Relaxed structures from a DFT study of these cases:
- tricarbonyl(trimethylenemethane)ruthenium adsorbed on a full inhibitor layer of trimethoxy(propyl)silane (bound by Si(nPr)(OMe)3 + H* → SiC5H13O2* + CH4O; 1.8 per nm²) on TiN(111), with a full layer of O in the places of the next N, and H on one O in three
- the reaction O-H* + Ru(tmm)(CO)3 → O-Ru(CO)3(tmm·H)* (Ru(tmm)(CO)3 = tricarbonyl(trimethylenemethane)ruthenium) at a full inhibitor layer of trimethoxy(propyl)silane (bound by Si(nPr)(OMe)3 + H* → SiC5H13O2* + CH4O; 1.8 per nm²) on TiN(111), with a full layer of O in the places of the next N, and H on one O in three
- the reaction [C5H13O2Si]* + Ru(tmm)(CO)3 → [C5H13O2Si]Ru(tmm)(CO)2* + CO (Ru(tmm)(CO)3 = tricarbonyl(trimethylenemethane)ruthenium) at a full inhibitor layer of trimethoxy(propyl)silane (bound by Si(nPr)(OMe)3 + H* → SiC5H13O2* + CH4O; 1.8 per nm²) on TiN(111), with a full layer of O in the places of the next N, and H on one O in three
- the reaction Ru(tmm)(CO)3 → Ru(tmm)(CO)2* + CO (Ru(tmm)(CO)3 = tricarbonyl(trimethylenemethane)ruthenium) at a full inhibitor layer of trimethoxy(propyl)silane (bound by Si(nPr)(OMe)3 + H* → SiC5H13O2* + CH4O; 1.8 per nm²) on TiN(111), with a full layer of O in the places of the next N, and H on one O in three
- tricarbonyl(trimethylenemethane)ruthenium adsorbed on a full inhibitor layer of trimethoxy(propyl)silane (bound by Si(nPr)(OMe)3 + H* → SiC5H13O2* + CH4O; 1.8 per nm²), less one molecule per cell, on TiN(111), with a full layer of O in the places of the next N, and H on one O in three
- the reaction O-H* + Ru(tmm)(CO)3 → O-Ru(CO)3(tmm·H)* (Ru(tmm)(CO)3 = tricarbonyl(trimethylenemethane)ruthenium) at a full inhibitor layer of trimethoxy(propyl)silane (bound by Si(nPr)(OMe)3 + H* → SiC5H13O2* + CH4O; 1.8 per nm²), less one molecule per cell, on TiN(111), with a full layer of O in the places of the next N, and H on one O in three
- the reaction [C5H13O2Si]* + Ru(tmm)(CO)3 → [C5H13O2Si]Ru(tmm)(CO)2* + CO (Ru(tmm)(CO)3 = tricarbonyl(trimethylenemethane)ruthenium) at a full inhibitor layer of trimethoxy(propyl)silane (bound by Si(nPr)(OMe)3 + H* → SiC5H13O2* + CH4O; 1.8 per nm²), less one molecule per cell, on TiN(111), with a full layer of O in the places of the next N, and H on one O in three
- the reaction Ru(tmm)(CO)3 → Ru(tmm)(CO)2* + CO (Ru(tmm)(CO)3 = tricarbonyl(trimethylenemethane)ruthenium) at a full inhibitor layer of trimethoxy(propyl)silane (bound by Si(nPr)(OMe)3 + H* → SiC5H13O2* + CH4O; 1.8 per nm²), less one molecule per cell, on TiN(111), with a full layer of O in the places of the next N, and H on one O in three

They can include metastable forms and reference structures, such as a clean host or a free molecule. Learned potentials proposed many of the starting structures, and made any amorphous part.

A slab (C15H43N63O48Si3Ti84), relaxed in r2SCAN+rVV10 with the first 84 atoms held:
256
Lattice="13.6884 0 0 -6.8442 11.8545 0 0 0 30" pbc="T T F"
O 4.563 0 6
O 1.629 0.565 6
O 12.385 1.129 6
O 9.452 1.694 6
O 6.518 2.258 6
O 3.585 2.823 6
O 0.652 3.387 6
O -2.281 3.952 6
O 8.474 4.516 6
O 5.541 5.081 6
O 2.607 5.645 6
O -0.326 6.21 6
O -3.259 6.774 6
O 7.496 7.339 6
O 4.563 7.903 6
O 1.63 8.467 6
O -1.304 9.032 6
O -4.237 9.597 6
O 6.518 10.161 6
O 3.585 10.726 6
O 0.652 11.29 6
Ti 9.126 0 6.95
Ti 6.192 0.565 6.95
Ti 3.259 1.129 6.95
Ti 0.326 1.694 6.95
Ti 11.081 2.258 6.95
Ti 8.148 2.823 6.95
Ti 5.215 3.387 6.95
Ti 2.281 3.952 6.95
Ti -0.652 4.516 6.95
Ti 10.103 5.081 6.95
Ti 7.17 5.645 6.95
Ti 4.237 6.21 6.95
Ti 1.304 6.774 6.95
Ti -1.63 7.339 6.95
Ti -4.563 7.903 6.95
Ti 6.192 8.467 6.95
Ti 3.259 9.032 6.95
Ti 0.326 9.597 6.95
Ti -2.607 10.161 6.95
Ti -5.541 10.726 6.95
Ti 5.215 11.29 6.95
N 0 0 8.169
N 10.755 0.565 8.169
N 7.822 1.129 8.169
N 4.889 1.694 8.169
N 1.956 2.258 8.169
N -0.978 2.823 8.169
N 9.777 3.387 8.169
N 6.844 3.952 8.169
N 3.911 4.516 8.169
N 0.978 5.081 8.169
N -1.956 5.645 8.169
N 8.8 6.21 8.169
N 5.866 6.774 8.169
N 2.933 7.339 8.169
N 0 7.903 8.169
N -2.933 8.467 8.169
N 7.822 9.032 8.169
N 4.889 9.597 8.169
N 1.956 10.161 8.169
N -0.978 10.726 8.169
N -3.911 11.29 8.169
Ti 4.563 0 9.389
Ti 1.629 0.565 9.389
Ti 12.385 1.129 9.389
Ti 9.452 1.694 9.389
Ti 6.518 2.258 9.389
Ti 3.585 2.823 9.389
Ti 0.652 3.387 9.389
Ti -2.281 3.952 9.389
Ti 8.474 4.516 9.389
Ti 5.541 5.081 9.389
Ti 2.607 5.645 9.389
Ti -0.326 6.21 9.389
Ti -3.259 6.774 9.389
Ti 7.496 7.339 9.389
Ti 4.563 7.903 9.389
Ti 1.63 8.467 9.389
Ti -1.304 9.032 9.389
Ti -4.237 9.597 9.389
Ti 6.518 10.161 9.389
Ti 3.585 10.726 9.389
Ti 0.652 11.29 9.389
N 6.2 0.566 10.61
N 3.266 1.122 10.616
N 0.321 1.696 10.61
N 11.082 2.253 10.611
N 8.147 2.821 10.614
N 5.216 3.391 10.611
N 2.285 3.946 10.61
N -0.648 4.519 10.605
N 10.107 5.08 10.615
N 7.173 5.65 10.613
N 4.243 6.209 10.615
N 1.31 6.78 10.616
N -1.628 7.341 10.614
N 9.123 7.898 10.615
N 6.196 8.47 10.614
N 3.269 9.03 10.616
N 0.327 9.599 10.609
N -2.605 10.156 10.61
N -5.539 10.724 10.621
N 5.214 11.287 10.614
N 2.281 11.846 10.609
Ti 0 0 11.83
Ti 10.739 0.572 11.835
Ti 7.845 1.121 11.837
Ti 4.906 1.69 11.831
Ti 1.954 2.239 11.815
Ti -0.988 2.837 11.833
Ti 9.777 3.385 11.831
Ti 6.857 3.953 11.832
Ti 0.992 5.086 11.822
Ti -1.946 5.641 11.842
Ti 2.943 7.34 11.832
Ti 0.009 7.908 11.829
Ti -2.943 8.472 11.85
Ti 7.836 9.023 11.837
Ti 1.958 10.142 11.841
Ti -0.974 10.735 11.838
Ti 3.907 4.518 11.853
Ti 8.804 6.2 11.858
Ti 5.88 6.79 11.857
Ti 4.905 9.588 11.865
Ti -3.902 11.277 11.851
N 1.629 0.572 13.06
N 12.396 1.116 13.055
N 9.456 1.696 13.073
N 6.513 2.257 13.06
N 3.592 2.831 13.056
N 0.658 3.385 13.06
N -2.271 3.943 13.057
N 8.478 4.527 13.066
N 5.539 5.064 13.058
N 2.618 5.638 13.058
N -0.33 6.2 13.054
N -3.265 6.774 13.054
N 7.499 7.347 13.092
N 4.554 7.895 13.082
N 1.638 8.462 13.071
N -1.287 9.021 13.061
N -4.233 9.606 13.075
N 6.514 10.149 13.072
N 3.601 10.72 13.062
N 0.659 11.309 13.064
N -2.293 11.85 13.068
Ti 3.279 1.204 14.241
Ti 11.124 2.212 14.226
Ti 8.118 2.856 14.178
Ti 10.168 5.081 14.196
Ti 7.105 5.626 14.248
Ti 1.3 6.718 14.173
Ti -4.532 7.941 14.226
Ti 0.348 9.666 14.241
Ti -5.582 10.752 14.196
Ti 2.329 11.806 14.246
Ti 6.121 0.535 14.261
Ti 0.335 1.697 14.309
Ti 5.22 3.397 14.338
Ti 2.267 3.951 14.288
Ti -0.643 4.508 14.3
Ti 4.276 6.181 14.255
Ti -1.697 7.312 14.258
Ti 6.139 8.434 14.286
Ti 3.27 9.072 14.267
Ti -2.548 10.116 14.257
Ti 5.207 11.288 14.322
O -0.007 0.016 15.227
O -0.968 2.818 15.246
O 3.912 4.496 15.239
O -2.912 8.461 15.238
O 10.759 0.562 15.28
O 4.904 1.701 15.257
O 1.952 2.251 15.256
O 6.859 3.938 15.268
O 0.983 5.082 15.263
O -1.94 5.641 15.276
O 5.873 6.76 15.286
O -0.007 7.918 15.318
O 4.904 9.604 15.284
O 1.955 10.146 15.268
O -0.967 10.721 15.254
O 7.822 1.131 15.361
O 8.807 6.196 15.373
O -3.907 11.307 15.377
O 9.783 3.383 15.482
O 2.887 7.281 15.53
O 7.859 9.063 15.522
H 7.956 1.303 16.314
H 8.802 5.906 16.311
H 0.269 7.847 16.269
H -4.063 11.344 16.335
Si 9.737 3.39 17.135
Si 2.714 7.1 17.185
H -3.054 7.182 17.213
Si 8.024 9.226 17.189
H 3.53 10.22 17.241
H -1.673 4.211 17.353
H 2.897 4.659 17.39
H -0.748 6.405 17.512
O 1.099 7.311 17.529
H 0.131 0.739 17.629
O 8.8 4.666 17.578
H 6.736 4.766 17.616
H 4.412 5.463 17.648
O -5.696 10.819 17.559
H 5.932 11.166 17.643
H 10.328 0.51 17.673
O 8.931 2.051 17.662
O -4.156 8.867 17.668
H 11.903 2.534 17.775
H 0.594 5.306 17.834
H 6.774 7.208 17.771
H 5.754 8.599 17.82
C 11.404 3.501 17.914
C 3.344 5.518 17.896
C 0.208 6.307 18.03
O 3.502 8.286 17.955
C 6.878 11.577 18.009
C -3.57 7.646 18.057
C 6.754 8.254 18.099
C 3.156 9.652 18.093
H 2.072 9.781 18.152
C 9.578 0.958 18.326
C 7.567 4.604 18.305
H 9.377 6.942 18.449
H 8.811 0.222 18.561
H 7.448 3.63 18.78
H -2.841 7.853 18.844
H 3.613 10.026 19.014
H 7.585 5.384 19.069
H 0.063 6.458 19.101
H 6.868 11.595 19.104
H 10.043 1.292 19.257
C 11.355 3.88 19.402
C 3.157 5.403 19.415
H 3.441 3.257 19.535
H -2.551 4.95 19.488
H -0.182 4.031 19.64
C 6.958 8.359 19.619
H 2.092 5.353 19.661
H 4.921 4.188 19.752
H 10.526 3.374 19.912
H 3.538 6.299 19.908
H 7.938 7.953 19.893
H 6.991 9.413 19.914
C 3.851 4.168 19.978
H -0.844 2.471 20.104
C -1.033 3.548 20.125
H 5.824 6.591 20.151
H 4.892 8.079 20.19
C 5.87 7.651 20.414
H 3.737 4.1 21.062
H -1.054 3.867 21.169
H 6.044 7.723 21.49

A slab (C22H49N63O51RuSi3Ti84), relaxed in r2SCAN+rVV10 with the first 84 atoms held:
273
Lattice="13.6884 0 0 -6.8442 11.8545 0 0 0 30" pbc="T T F"
O 4.563 0 6
O 1.629 0.565 6
O 12.385 1.129 6
O 9.452 1.694 6
O 6.518 2.258 6
O 3.585 2.823 6
O 0.652 3.387 6
O -2.281 3.952 6
O 8.474 4.516 6
O 5.541 5.081 6
O 2.607 5.645 6
O -0.326 6.21 6
O -3.259 6.774 6
O 7.496 7.339 6
O 4.563 7.903 6
O 1.63 8.467 6
O -1.304 9.032 6
O -4.237 9.597 6
O 6.518 10.161 6
O 3.585 10.726 6
O 0.652 11.29 6
Ti 9.126 0 6.95
Ti 6.192 0.565 6.95
Ti 3.259 1.129 6.95
Ti 0.326 1.694 6.95
Ti 11.081 2.258 6.95
Ti 8.148 2.823 6.95
Ti 5.215 3.387 6.95
Ti 2.281 3.952 6.95
Ti -0.652 4.516 6.95
Ti 10.103 5.081 6.95
Ti 7.17 5.645 6.95
Ti 4.237 6.21 6.95
Ti 1.304 6.774 6.95
Ti -1.63 7.339 6.95
Ti -4.563 7.903 6.95
Ti 6.192 8.467 6.95
Ti 3.259 9.032 6.95
Ti 0.326 9.597 6.95
Ti -2.607 10.161 6.95
Ti -5.541 10.726 6.95
Ti 5.215 11.29 6.95
N 0 0 8.169
N 10.755 0.565 8.169
N 7.822 1.129 8.169
N 4.889 1.694 8.169
N 1.956 2.258 8.169
N -0.978 2.823 8.169
N 9.777 3.387 8.169
N 6.844 3.952 8.169
N 3.911 4.516 8.169
N 0.978 5.081 8.169
N -1.956 5.645 8.169
N 8.8 6.21 8.169
N 5.866 6.774 8.169
N 2.933 7.339 8.169
N 0 7.903 8.169
N -2.933 8.467 8.169
N 7.822 9.032 8.169
N 4.889 9.597 8.169
N 1.956 10.161 8.169
N -0.978 10.726 8.169
N -3.911 11.29 8.169
Ti 4.563 0 9.389
Ti 1.629 0.565 9.389
Ti 12.385 1.129 9.389
Ti 9.452 1.694 9.389
Ti 6.518 2.258 9.389
Ti 3.585 2.823 9.389
Ti 0.652 3.387 9.389
Ti -2.281 3.952 9.389
Ti 8.474 4.516 9.389
Ti 5.541 5.081 9.389
Ti 2.607 5.645 9.389
Ti -0.326 6.21 9.389
Ti -3.259 6.774 9.389
Ti 7.496 7.339 9.389
Ti 4.563 7.903 9.389
Ti 1.63 8.467 9.389
Ti -1.304 9.032 9.389
Ti -4.237 9.597 9.389
Ti 6.518 10.161 9.389
Ti 3.585 10.726 9.389
Ti 0.652 11.29 9.389
N 6.198 0.562 10.614
N 3.265 1.122 10.615
N 0.321 1.696 10.611
N 11.082 2.255 10.61
N 8.148 2.818 10.614
N 5.216 3.39 10.611
N 2.285 3.945 10.611
N -0.649 4.521 10.605
N 10.108 5.08 10.615
N 7.175 5.648 10.611
N 4.243 6.213 10.611
N 1.309 6.779 10.614
N -1.628 7.34 10.615
N -4.561 7.899 10.619
N 6.197 8.472 10.611
N 3.262 9.033 10.615
N 0.325 9.596 10.611
N -2.604 10.154 10.611
N -5.537 10.724 10.621
N 5.214 11.288 10.611
N 2.281 11.848 10.607
Ti 10.743 0.573 11.832
Ti 7.834 1.118 11.845
Ti 4.906 1.697 11.82
Ti 1.955 2.242 11.816
Ti -0.988 2.839 11.831
Ti 9.777 3.386 11.825
Ti 6.858 3.95 11.835
Ti 3.909 4.526 11.841
Ti 0.99 5.087 11.823
Ti -1.948 5.642 11.848
Ti 5.882 6.79 11.844
Ti 2.942 7.336 11.83
Ti 0.011 7.906 11.829
Ti 7.833 9.019 11.831
Ti 4.899 9.589 11.848
Ti 1.946 10.151 11.85
Ti -0.968 10.726 11.835
Ti 6.844 11.85 11.827
Ti 8.805 6.202 11.858
Ti -2.926 8.47 11.858
Ti -3.899 11.271 11.855
N 5.534 5.059 13.048
N 1.629 0.574 13.059
N 12.398 1.121 13.052
N 9.456 1.698 13.071
N 6.512 2.261 13.06
N 3.589 2.816 13.058
N 0.656 3.386 13.059
N -2.271 3.941 13.058
N 8.479 4.523 13.065
N 2.613 5.637 13.053
N -0.332 6.206 13.059
N -3.264 6.774 13.061
N 7.501 7.345 13.085
N 4.551 7.897 13.067
N 1.634 8.464 13.07
N -1.296 9.03 13.081
N -4.238 9.6 13.076
N 6.531 10.153 13.075
N 3.605 10.722 13.05
N 0.66 11.303 13.063
N -2.288 11.848 13.061
Ti 6.145 0.534 14.222
Ti 11.126 2.212 14.233
Ti 8.118 2.858 14.189
Ti 10.167 5.078 14.199
Ti 7.096 5.625 14.237
Ti 4.273 6.179 14.235
Ti 1.3 6.721 14.177
Ti -4.534 7.941 14.234
Ti 0.332 9.658 14.237
Ti 2.335 11.803 14.241
Ti 3.252 1.138 14.291
Ti 0.333 1.7 14.311
Ti 5.213 3.381 14.331
Ti 2.274 3.956 14.283
Ti -0.637 4.511 14.301
Ti -1.699 7.314 14.274
Ti 6.141 8.44 14.261
Ti 3.269 9.081 14.257
Ti -2.623 10.152 14.314
Ti -5.527 10.784 14.256
Ti 5.21 11.282 14.307
O -0.012 0.024 15.223
O 1.956 2.258 15.249
O -0.971 2.826 15.25
O 3.912 4.499 15.231
O 10.767 0.56 15.262
O 4.884 1.686 15.253
O 6.844 3.939 15.255
O 0.988 5.08 15.261
O -1.94 5.64 15.274
O 5.871 6.763 15.262
O 0.003 7.912 15.346
O -2.908 8.46 15.259
O 4.906 9.602 15.261
O 1.949 10.15 15.251
O -3.894 11.295 15.263
O 7.848 1.128 15.358
O 8.795 6.184 15.354
O -0.977 10.758 15.386
O 9.781 3.375 15.498
O 2.911 7.311 15.477
O 7.819 9.027 15.499
H 8.07 1.218 16.308
H 8.739 5.883 16.288
H 0.309 7.827 16.286
Si 9.719 3.416 17.148
H 4.709 5.818 17.17
Si 2.853 7.256 17.156
Si 7.855 9.116 17.185
H 2.926 0.405 17.293
H -1.78 4.385 17.29
H 3.665 10.582 17.267
H 5.75 11.612 17.268
H -3.174 7.103 17.363
C 5.838 1.185 17.525
H 12.342 1.908 17.516
H 2.53 4.158 17.509
O 8.672 4.634 17.504
O 1.241 7.323 17.539
O 9.054 1.989 17.633
H -0.501 6.225 17.574
H 2.041 10.006 17.64
O 7.536 10.644 17.599
Ru -1.151 11.097 17.591
H 6.751 6.958 17.737
O -4.31 8.798 17.677
O 5.999 2.281 17.813
H 5.66 8.297 17.818
O 3.548 8.586 17.754
H 0.956 5.287 17.889
C 3.858 5.872 17.857
C 3.09 9.917 17.912
H 4.147 3.753 17.951
C 11.335 3.753 17.977
H 6.693 4.779 18.045
H 8.898 6.808 18.024
C -3.939 7.481 18.045
C 0.467 6.235 18.074
C 6.68 7.995 18.067
C 6.311 11.151 18.08
H 0.508 3.278 18.202
C 3.345 4.458 18.172
C -1.43 9.28 18.152
C 2.761 0.827 18.288
H 3.303 1.774 18.33
H 1.697 1.026 18.366
C 12.174 2.542 18.389
C 7.666 4.639 18.516
H 5.695 10.373 18.537
H 13.369 0.058 18.833
H 4.268 6.305 18.773
O -1.404 8.33 18.79
C 0.206 10.98 18.789
H 11.127 4.383 18.853
C 9.065 1.626 19.016
C -0.178 2.954 18.986
H 3.221 10.198 18.959
H 9.583 0.675 19.132
H 11.628 1.934 19.115
H 7.645 3.7 19.064
H 0.32 6.392 19.142
H -3.544 7.484 19.062
H 7.866 5.455 19.213
C -3.601 11.736 19.341
H 8.04 1.524 19.369
H 0.302 2.133 19.521
C -2.137 11.591 19.49
H 9.569 2.381 19.626
C 2.947 4.315 19.636
C 6.916 8.128 19.586
H -0.301 3.776 19.697
O 0.861 10.859 19.733
H 5.148 0.684 19.814
H 7.897 7.721 19.849
H 2.574 3.315 19.861
H 2.172 5.031 19.919
H 6.977 9.187 19.855
H -5.496 11.213 20.116
H 4.861 7.876 20.232
H -1.891 10.84 20.242
C -4.423 11.075 20.163
H 3.81 4.504 20.282
H 5.809 6.389 20.284
C 5.851 7.468 20.452
H -4.043 10.381 20.903
H 6.055 7.63 21.513

A slab (C22H49N63O51RuSi3Ti84), relaxed in r2SCAN+rVV10 with the first 84 atoms held:
273
Lattice="13.6884 0 0 -6.8442 11.8545 0 0 0 30" pbc="T T F"
O 4.563 0 6
O 1.629 0.565 6
O 12.385 1.129 6
O 9.452 1.694 6
O 6.518 2.258 6
O 3.585 2.823 6
O 0.652 3.387 6
O -2.281 3.952 6
O 8.474 4.516 6
O 5.541 5.081 6
O 2.607 5.645 6
O -0.326 6.21 6
O -3.259 6.774 6
O 7.496 7.339 6
O 4.563 7.903 6
O 1.63 8.467 6
O -1.304 9.032 6
O -4.237 9.597 6
O 6.518 10.161 6
O 3.585 10.726 6
O 0.652 11.29 6
Ti 9.126 0 6.95
Ti 6.192 0.565 6.95
Ti 3.259 1.129 6.95
Ti 0.326 1.694 6.95
Ti 11.081 2.258 6.95
Ti 8.148 2.823 6.95
Ti 5.215 3.387 6.95
Ti 2.281 3.952 6.95
Ti -0.652 4.516 6.95
Ti 10.103 5.081 6.95
Ti 7.17 5.645 6.95
Ti 4.237 6.21 6.95
Ti 1.304 6.774 6.95
Ti -1.63 7.339 6.95
Ti -4.563 7.903 6.95
Ti 6.192 8.467 6.95
Ti 3.259 9.032 6.95
Ti 0.326 9.597 6.95
Ti -2.607 10.161 6.95
Ti -5.541 10.726 6.95
Ti 5.215 11.29 6.95
N 0 0 8.169
N 10.755 0.565 8.169
N 7.822 1.129 8.169
N 4.889 1.694 8.169
N 1.956 2.258 8.169
N -0.978 2.823 8.169
N 9.777 3.387 8.169
N 6.844 3.952 8.169
N 3.911 4.516 8.169
N 0.978 5.081 8.169
N -1.956 5.645 8.169
N 8.8 6.21 8.169
N 5.866 6.774 8.169
N 2.933 7.339 8.169
N 0 7.903 8.169
N -2.933 8.467 8.169
N 7.822 9.032 8.169
N 4.889 9.597 8.169
N 1.956 10.161 8.169
N -0.978 10.726 8.169
N -3.911 11.29 8.169
Ti 4.563 0 9.389
Ti 1.629 0.565 9.389
Ti 12.385 1.129 9.389
Ti 9.452 1.694 9.389
Ti 6.518 2.258 9.389
Ti 3.585 2.823 9.389
Ti 0.652 3.387 9.389
Ti -2.281 3.952 9.389
Ti 8.474 4.516 9.389
Ti 5.541 5.081 9.389
Ti 2.607 5.645 9.389
Ti -0.326 6.21 9.389
Ti -3.259 6.774 9.389
Ti 7.496 7.339 9.389
Ti 4.563 7.903 9.389
Ti 1.63 8.467 9.389
Ti -1.304 9.032 9.389
Ti -4.237 9.597 9.389
Ti 6.518 10.161 9.389
Ti 3.585 10.726 9.389
Ti 0.652 11.29 9.389
N 6.198 0.562 10.613
N 3.265 1.122 10.613
N 0.319 1.694 10.61
N 11.08 2.254 10.611
N 8.148 2.818 10.615
N 5.216 3.391 10.61
N 2.285 3.946 10.609
N -0.65 4.521 10.605
N 10.108 5.081 10.616
N 7.175 5.649 10.612
N 4.243 6.215 10.611
N 1.309 6.78 10.615
N -1.627 7.34 10.616
N -4.56 7.899 10.62
N 6.198 8.472 10.614
N 3.262 9.034 10.617
N 0.326 9.595 10.613
N -2.603 10.154 10.612
N -5.538 10.724 10.62
N 5.212 11.287 10.612
N 2.282 11.847 10.61
Ti 10.744 0.573 11.836
Ti 7.834 1.117 11.847
Ti 4.906 1.696 11.817
Ti 1.954 2.243 11.809
Ti -0.991 2.839 11.828
Ti 9.778 3.387 11.825
Ti 6.858 3.951 11.835
Ti 3.91 4.529 11.838
Ti 0.99 5.086 11.818
Ti -1.949 5.643 11.849
Ti 5.882 6.788 11.847
Ti 2.943 7.338 11.83
Ti 0.011 7.909 11.835
Ti 7.835 9.019 11.832
Ti -0.965 10.726 11.834
Ti 6.841 11.847 11.828
Ti 8.807 6.204 11.862
Ti -2.923 8.47 11.861
Ti 4.898 9.589 11.852
Ti 1.947 10.149 11.856
Ti -3.901 11.273 11.852
N 5.536 5.058 13.047
N 2.616 5.635 13.049
N 1.63 0.572 13.054
N 12.394 1.117 13.053
N 9.456 1.699 13.072
N 6.513 2.264 13.057
N 3.589 2.813 13.053
N 0.655 3.386 13.051
N -2.272 3.941 13.059
N 8.481 4.524 13.067
N -0.33 6.206 13.059
N -3.263 6.774 13.065
N 7.501 7.346 13.088
N 4.551 7.899 13.072
N 1.635 8.467 13.077
N -1.291 9.03 13.084
N -4.241 9.598 13.073
N 6.527 10.152 13.078
N 3.608 10.721 13.057
N 0.66 11.303 13.065
N -2.288 11.851 13.055
Ti 6.14 0.542 14.216
Ti 11.126 2.211 14.237
Ti 8.119 2.859 14.188
Ti 10.169 5.078 14.206
Ti 7.096 5.627 14.238
Ti 4.277 6.179 14.233
Ti 1.309 6.718 14.172
Ti -4.53 7.941 14.238
Ti 0.335 9.658 14.243
Ti 2.333 11.802 14.241
Ti 3.251 1.132 14.291
Ti 0.33 1.695 14.29
Ti 5.214 3.383 14.325
Ti 2.276 3.951 14.278
Ti -0.637 4.507 14.296
Ti -1.7 7.312 14.277
Ti 6.142 8.44 14.264
Ti 3.267 9.081 14.27
Ti -2.627 10.15 14.292
Ti -5.529 10.783 14.253
Ti 5.207 11.28 14.324
O -0.009 0.019 15.228
O 4.883 1.692 15.246
O 1.951 2.261 15.232
O -0.971 2.825 15.244
O 3.904 4.491 15.234
O 0.992 5.073 15.243
O 10.764 0.561 15.266
O 6.841 3.937 15.252
O -1.934 5.637 15.28
O 5.873 6.764 15.265
O -2.901 8.468 15.26
O 4.905 9.602 15.273
O 1.947 10.156 15.27
O -3.901 11.297 15.253
O 7.847 1.126 15.355
O 8.794 6.185 15.364
O 0.014 7.898 15.357
O -0.999 10.783 15.396
O 9.789 3.377 15.512
O 2.929 7.302 15.487
O 7.818 9.032 15.506
H 8.087 1.225 16.302
H 8.716 5.882 16.294
H 0.318 7.756 16.284
H 4.724 5.662 17.064
Si 9.699 3.401 17.159
Si 2.881 7.209 17.165
Si 7.894 9.099 17.187
H -0.424 5.97 17.302
H 3.386 1.895 17.375
H -3.183 6.953 17.388
H 3.31 10.619 17.433
H -3.409 10.903 17.418
H 13.232 0.298 17.451
H -0.75 2.616 17.512
O 8.613 4.594 17.489
O 1.277 7.099 17.54
Ru -0.889 11.073 17.534
H 1.954 0.922 17.557
C 5.951 1.169 17.569
O 9.056 1.953 17.613
H -1.988 4.648 17.647
O -4.295 8.663 17.639
O -5.935 10.645 17.65
O 5.968 2.277 17.846
H 2.733 4.177 17.841
H 0.992 5.037 17.778
H 6.721 7.019 17.802
H 5.647 8.383 17.817
O 3.416 8.6 17.794
C 4.019 5.919 17.855
C 0.469 5.977 17.926
C -1.013 9.192 17.928
H 1.772 9.877 17.898
C 2.727 1.446 18.121
C 11.232 3.777 18.117
C -3.894 7.392 18.094
C 6.658 8.071 18.091
C 2.852 9.862 18.074
H 5.704 10.643 18.067
C 6.58 11.3 18.097
H 6.683 4.761 18.171
H 8.946 6.723 18.207
H 11.768 1.69 18.407
C -1.426 2.666 18.367
O -1.16 8.184 18.443
C -2.899 11.109 18.355
C 3.467 4.647 18.497
H 4.275 3.914 18.575
C 7.684 4.595 18.571
H 4.596 6.464 18.603
H 2.271 2.246 18.701
H 9.422 0.411 18.921
C 3.451 0.479 19.002
C 9.118 1.455 18.95
H 0.178 6.097 18.969
H -2.957 10.257 19.025
H 7.686 3.644 19.101
H 10.848 4.15 19.081
H -3.407 7.491 19.067
H 3.043 10.095 19.126
H 6.737 11.643 19.124
C -0.248 11.184 19.244
H 7.939 5.392 19.274
H 8.136 1.53 19.417
H 9.838 2.014 19.553
H -0.117 3.841 19.639
C 6.886 8.258 19.605
C -0.641 2.883 19.654
H 0.106 2.1 19.801
H 6.873 9.326 19.842
C 2.902 4.894 19.89
H 2.172 5.707 19.899
H 7.892 7.92 19.875
C 3.573 0.674 20.325
H 2.415 4.005 20.296
H 4.853 7.887 20.273
O 0.157 11.201 20.324
H 5.899 6.469 20.355
H -1.302 2.885 20.526
C 5.869 7.552 20.494
H 3.701 5.179 20.579
H 3.17 1.559 20.803
H -2.766 11.808 20.959
H 6.069 7.754 21.549
